Relaxed point defects in CdAl2Se4 (I-4)

Each is one defect in a periodic cell, named by the atoms that it adds and removes. Nearby atoms may have rearranged, and its site needn't be the most stable one. Unless it was free, the lattice is the bulk crystal's, which may come from another functional.

Be in place of one Al atom (Al15BeCd8Se32, charge +1), relaxed in r2SCAN+rVV10:
56
Lattice="-11.552 0 0 0 -11.552 0 -5.776 -5.776 10.713" pbc="T T T"
Cd -11.559 -11.543 0.023
Al -2.883 -8.726 0.082
Cd -5.779 -5.771 0.142
Al -8.682 -2.829 0.095
Se -9.941 -9.995 1.431
Se -1.527 -7.299 1.418
Se -10.029 -4.269 1.436
Se -1.607 -1.565 1.422
Se -4.189 -10.102 1.541
Se -7.348 -7.366 1.538
Se -4.194 -4.196 1.546
Se -7.354 -1.452 1.538
Al -11.558 -8.7 2.625
Al -11.551 -2.861 2.629
Al -5.756 -8.728 2.703
Al -5.795 -2.832 2.7
Se -10.239 -12.824 3.786
Se -12.873 -10.277 3.799
Se -10.281 -7.07 3.864
Se -4.441 -7.108 3.896
Se -12.839 -4.47 3.881
Se -7.116 -4.446 3.899
Se -4.429 -12.818 3.955
Se -7.136 -10.285 3.96
Be -11.558 -11.558 4.938
Cd -8.431 -8.337 5.063
Cd -3.147 -3.21 5.072
Cd -14.376 -8.708 5.264
Cd -8.736 -2.839 5.257
Al -11.559 -5.78 5.425
Al -5.782 -5.785 5.386
Al -5.781 -11.555 5.507
Se -12.89 -7.151 6.834
Se -10.208 -4.415 6.821
Se -7.16 -12.959 6.873
Se -12.379 -12.433 6.881
Se -10.711 -10.668 6.876
Se -4.391 -10.154 6.867
Se -7.064 -7.14 6.899
Se -4.491 -4.437 6.898
Al -8.816 -11.742 8.097
Al -14.283 -11.36 8.095
Al -14.423 -5.795 8.068
Al -8.682 -5.772 8.06
Se -15.622 -13.052 9.134
Se -7.476 -10.046 9.129
Se -13.049 -15.727 9.178
Se -10.061 -7.38 9.183
Se -7.327 -15.766 9.264
Se -15.791 -7.336 9.278
Se -10.114 -13.241 9.399
Se -13.002 -9.853 9.4
Cd -5.779 -11.552 10.549
Al -14.395 -14.43 10.678
Al -8.71 -8.682 10.677
Cd -11.55 -5.774 10.679

Be in place of one Al atom (Al15BeCd8Se32, charge +2, atomic moments summing to 0.6 μB), loosely relaxed in r2SCAN+rVV10:
56
Lattice="-11.552 0 0 0 -11.552 0 -5.776 -5.776 10.713" pbc="T T T"
Al -2.888 -8.718 0.073
Cd -5.775 -5.779 0.139
Al -8.688 -2.846 0.089
Se -9.952 -10.02 1.423
Se -1.536 -7.288 1.413
Se -10.027 -4.289 1.434
Se -1.605 -1.539 1.424
Se -7.346 -7.363 1.547
Se -4.208 -4.184 1.549
Se -7.372 -1.461 1.548
Se -4.174 -10.104 1.553
Al -11.565 -8.695 2.598
Al -11.558 -2.873 2.587
Al -5.749 -8.725 2.71
Al -5.798 -2.829 2.73
Se -10.238 -12.87 3.831
Se -12.883 -10.263 3.8
Se -10.282 -7.08 3.849
Se -4.439 -7.092 3.892
Se -7.116 -4.466 3.898
Se -12.84 -4.443 3.882
Se -4.416 -12.811 3.958
Se -7.137 -10.287 3.955
Be -11.548 -11.527 4.932
Cd -8.427 -8.336 5.06
Cd -3.153 -3.202 5.098
Cd -2.846 -8.691 5.275
Cd -8.682 -2.873 5.298
Al -11.564 -5.79 5.405
Al -5.778 -5.789 5.401
Al -5.778 -11.55 5.503
Se -12.882 -7.157 6.83
Se -10.223 -4.413 6.812
Se -7.152 -12.948 6.887
Se -12.367 -12.421 6.863
Se -10.706 -10.652 6.865
Se -4.396 -10.151 6.87
Se -7.068 -7.15 6.904
Se -4.495 -4.437 6.917
Al -8.82 -11.732 8.104
Al -14.286 -11.36 8.095
Al -14.418 -5.801 8.066
Al -8.687 -5.774 8.051
Se -15.615 -13.056 9.14
Se -7.474 -10.033 9.128
Se -13.043 -15.735 9.185
Se -10.069 -7.369 9.198
Se -7.335 -15.763 9.253
Se -15.79 -7.357 9.263
Se -10.125 -13.246 9.387
Se -12.988 -9.852 9.393
Cd -5.785 -11.558 10.534
Cd -11.549 -17.312 10.694
Al -14.382 -14.429 10.685
Al -8.713 -8.675 10.681
Cd -5.786 -5.778 10.694
